Relaxed structures from a DFT study of an N vacancy near the interface of Al2SiO5 on GaN(0001)

They can include metastable forms and reference structures, such as a clean host or a free molecule. Learned potentials proposed many of the starting structures, and made any amorphous part.

A reaction's end (Al30Ga75H6N74O76Si15, charge +1), relaxed in HSE06:
276
Lattice="11.4785 0 0 -0.4415 11.47 0 0.5053 -0.5656 23.5528" pbc="T T T"
N 3.584 0.933 0.038
N 0.993 10.145 0.049
N 0.465 1.671 0.066
N 2.693 3.972 0.096
N 8.069 5.56 0.084
N 10.28 7.855 0.075
N 7.233 8.609 0.061
N 9.375 10.877 0.083
Ga 8.457 0.733 0.497
Ga 5.382 1.501 0.495
Ga 7.569 3.74 0.544
Ga 3.633 7.542 0.54
Ga 10.68 3.013 0.64
Ga 4.506 4.525 0.579
Ga 1.414 5.309 0.626
Ga 9.869 6.015 0.615
Ga 6.69 6.83 0.632
Ga 5.846 9.839 0.568
Ga 2.814 10.565 0.595
Ga 2.239 2.2 0.69
Ga 0.582 8.341 0.659
Ga 8.933 9.088 0.729
Ga -0.338 11.385 0.713
N 8.466 0.696 2.483
N 5.393 1.453 2.482
N 7.592 3.749 2.514
N 3.612 7.571 2.54
N 5.843 9.888 2.536
N 2.285 2.203 2.618
N 10.677 2.992 2.587
N 4.509 4.51 2.55
N 1.419 5.312 2.578
N 9.818 6.05 2.574
N 6.717 6.817 2.591
N 0.557 8.344 2.594
N 8.942 9.108 2.646
N 2.754 10.627 2.561
N -0.353 11.383 2.631
Ga 6.711 0.194 3.164
Ga 3.639 0.935 3.186
Ga 0.51 1.708 3.225
Ga 8.9 2.477 3.166
Ga 5.828 3.239 3.151
Ga 2.746 4.018 3.169
Ga 11.136 4.778 3.202
Ga 8.04 5.532 3.179
Ga 4.941 6.298 3.169
Ga 1.879 7.076 3.229
Ga 10.27 7.826 3.23
Ga 7.152 8.6 3.204
Ga 4.077 9.348 3.173
Ga 0.999 10.125 3.229
Ga 9.345 10.906 3.22
N 6.715 0.188 5.134
N 8.906 2.473 5.127
N 5.825 3.239 5.116
N 2.737 4.023 5.127
N 8.04 5.529 5.143
N 4.942 6.3 5.135
N 4.069 9.362 5.147
N 3.62 0.948 5.159
N 0.508 1.703 5.17
N 11.135 4.772 5.15
N 1.865 7.084 5.178
N 10.267 7.84 5.182
N 7.152 8.601 5.161
N 0.987 10.135 5.184
N 9.361 10.898 5.171
Ga 5.393 1.467 5.748
Ga 2.274 2.249 5.726
Ga 11.569 -0.082 5.815
Ga 8.48 0.697 5.783
Ga 10.667 2.993 5.762
Ga 7.584 3.744 5.761
Ga 4.505 4.518 5.755
Ga 1.42 5.294 5.77
Ga 9.81 6.047 5.765
Ga 6.704 6.807 5.76
Ga 3.64 7.577 5.791
Ga 0.552 8.358 5.823
Ga 8.92 9.107 5.786
Ga 5.827 9.871 5.785
Ga 2.753 10.625 5.798
N 8.491 0.689 7.738
N 5.367 1.462 7.723
N 2.236 2.274 7.679
N 10.666 2.994 7.716
N 7.573 3.729 7.725
N 4.498 4.506 7.718
N 1.417 5.306 7.721
N 9.82 6.049 7.712
N 6.701 6.8 7.716
N 3.645 7.577 7.745
N 8.928 9.101 7.745
N 5.824 9.869 7.747
N 11.575 -0.092 7.792
N 0.572 8.387 7.787
N 2.758 10.648 7.803
Ga 3.57 1.01 8.195
Ga 6.713 0.192 8.33
Ga 0.487 1.716 8.34
Ga 2.732 4.045 8.344
Ga 11.14 4.771 8.334
Ga 8.044 5.531 8.293
Ga 10.274 7.833 8.346
Ga 8.918 2.478 8.36
Ga 5.802 3.237 8.375
Ga 4.945 6.278 8.382
Ga 1.885 7.075 8.375
Ga 7.158 8.578 8.353
Ga 4.078 9.335 8.436
Ga 9.352 10.87 8.41
Ga 1.009 10.159 8.483
H 3.26 1.377 9.863
N 8.07 5.515 10.22
N 6.763 0.18 10.252
N 0.462 1.699 10.312
N 8.935 2.482 10.325
N 5.767 3.161 10.34
N 2.722 4.057 10.325
N 11.162 4.753 10.287
N 4.961 6.199 10.342
N 1.899 7.065 10.31
N 10.32 7.809 10.284
N 7.167 8.542 10.301
N 4.12 9.229 10.396
N 9.352 10.844 10.394
N 1.069 10.201 10.53
Ga 2.176 2.32 10.807
Ga 9.827 6.033 10.835
Ga 7.58 3.771 10.853
Ga 6.729 6.75 10.873
Ga 0.582 8.322 10.937
Ga 5.889 9.844 10.914
Ga 11.522 -0.065 11.045
Ga 8.494 0.698 10.96
Ga 10.672 3.018 10.965
Ga 4.49 4.464 11.05
Ga 1.403 5.332 10.956
Ga 8.933 9.007 10.993
Ga 5.562 1.363 11.096
Ga 3.66 7.433 11.098
H 4.146 0.392 11.292
Ga 2.879 10.319 11.355
H 9.047 8.657 12.48
O 2.292 1.993 12.619
O 6.001 10.442 12.598
O 7.616 3.832 12.698
O 9.81 5.674 12.676
O 6.855 6.381 12.655
O 0.943 8.193 12.739
O 8.415 1.091 12.831
O 11.126 0.355 12.889
O 5.571 1.845 12.885
O 11.151 3.141 12.854
O 4.136 4.084 12.907
O 1.167 5.441 12.852
O 3.564 6.943 12.857
O 3.341 9.947 13.069
Al 0.667 1.751 13.473
Al 7.225 2.286 13.467
Al 11.127 4.813 13.498
Al 8.221 5.44 13.495
Al 3.907 2.175 13.581
Al 2.16 6.601 13.799
Al 9.546 0.159 13.888
O 8.14 10.087 13.986
Si 6.449 10.082 14.075
Si 0.537 8.788 14.183
Al 6.336 7.003 14.251
Si 4.261 4.703 14.436
Si 2.88 10.636 14.435
O 3.522 0.735 14.452
O 5.943 8.627 14.515
O 10.478 8.82 14.476
O 1.295 10.179 14.491
O 8.108 7.007 14.61
O 8.85 4.467 14.827
O 5.549 5.545 14.799
Al 8.812 8.611 14.838
O 0.897 1.732 15.136
O 7.234 2.375 15.137
O 4.066 3.18 15.119
O 2.952 5.464 15.104
O 1.172 7.512 15.057
O 6.48 -0.327 15.185
O 11.233 5.245 15.27
O 9.808 0.734 15.462
O 3.554 10.242 15.914
Si 9.804 4.753 16.028
Al 0.114 6.762 16.431
O 8.575 9.234 16.393
Al 1.095 0.855 16.553
Si 6.721 2.429 16.608
Al 5.625 -0.377 16.679
O 5.34 1.528 16.832
Al 3.667 2.435 16.789
O 10.133 3.374 16.859
O 9.709 6.114 16.942
O 0.794 10.622 16.925
Al 9.513 1.32 17.013
O 1.789 3.518 17.019
Al 2.787 5.06 16.988
O 6.64 3.886 17.232
O 2.734 1.002 17.254
O 1.475 6.202 17.424
O 11.179 8.181 17.358
Al 2.666 10.659 17.44
O 7.809 1.596 17.562
Al 0.243 3.249 17.731
O 4.048 3.919 17.737
O 3.895 6.621 17.702
O 6.711 6.777 17.738
Si 8.147 9.696 17.823
O 6.539 10.141 17.782
O 11.327 1.395 17.873
Si 0.404 9.436 17.978
O 9.395 -0.293 18.208
Al 8.436 6.731 18.219
O 2.031 9.068 18.216
O 4.225 10.841 18.25
Si 5.325 6.909 18.532
Al 2.423 7.34 18.463
Al 5.596 4.104 18.604
O 8.462 8.439 18.799
O 11.32 4.11 19.18
Al 5.451 10.07 19.239
O 11.239 10.182 19.22
Al 10.763 0.145 19.255
O 8.837 5.314 19.264
O 4.974 8.316 19.273
Al 7.547 1.733 19.418
O 9.17 2.552 19.477
O 6.201 2.822 19.645
O 5.387 5.599 19.559
Si 9.765 4.098 19.674
O 7.113 0.08 19.99
O 2.069 6.966 20.06
O 10.689 0.907 20.899
O 5.354 10.025 21.093
O 1.742 -0.367 21.311
O 1.419 2.576 21.32
O 10.124 3.831 21.302
O 2.323 4.734 21.324
O 9.39 7.304 21.317
O 7.661 1.99 21.354
O 4.607 2.626 21.421
O 6.347 7.502 21.363
O 2.927 9.05 21.378
O 8.039 9.843 21.36
Al 9.438 2.154 21.532
Si 6.236 2.944 21.523
O 6.684 4.487 21.508
Al 5.659 5.883 21.52
O 0.299 6.04 21.49
Si 2.407 6.363 21.507
O 4.044 6.687 21.515
O 0.232 8.655 21.47
Si 6.76 10.794 21.494
Al 0.463 4.242 21.584
Al 4.604 8.442 21.55
Al 7.927 8.13 21.717
Al 0.832 0.999 21.762
Al 3.049 3.215 21.803
Si 1.519 9.599 21.827
Si 10.875 7.324 21.872
H 4.037 0.368 22.573
H 8.536 5.01 22.619
H 9.88 10.23 22.619
N 7.179 -0.339 23.262
N 9.463 1.939 23.43
N 6.311 2.697 23.424
N 2.312 6.533 23.38
N 11.687 4.181 23.522
N 5.47 5.725 23.541
N 4.627 8.748 23.51
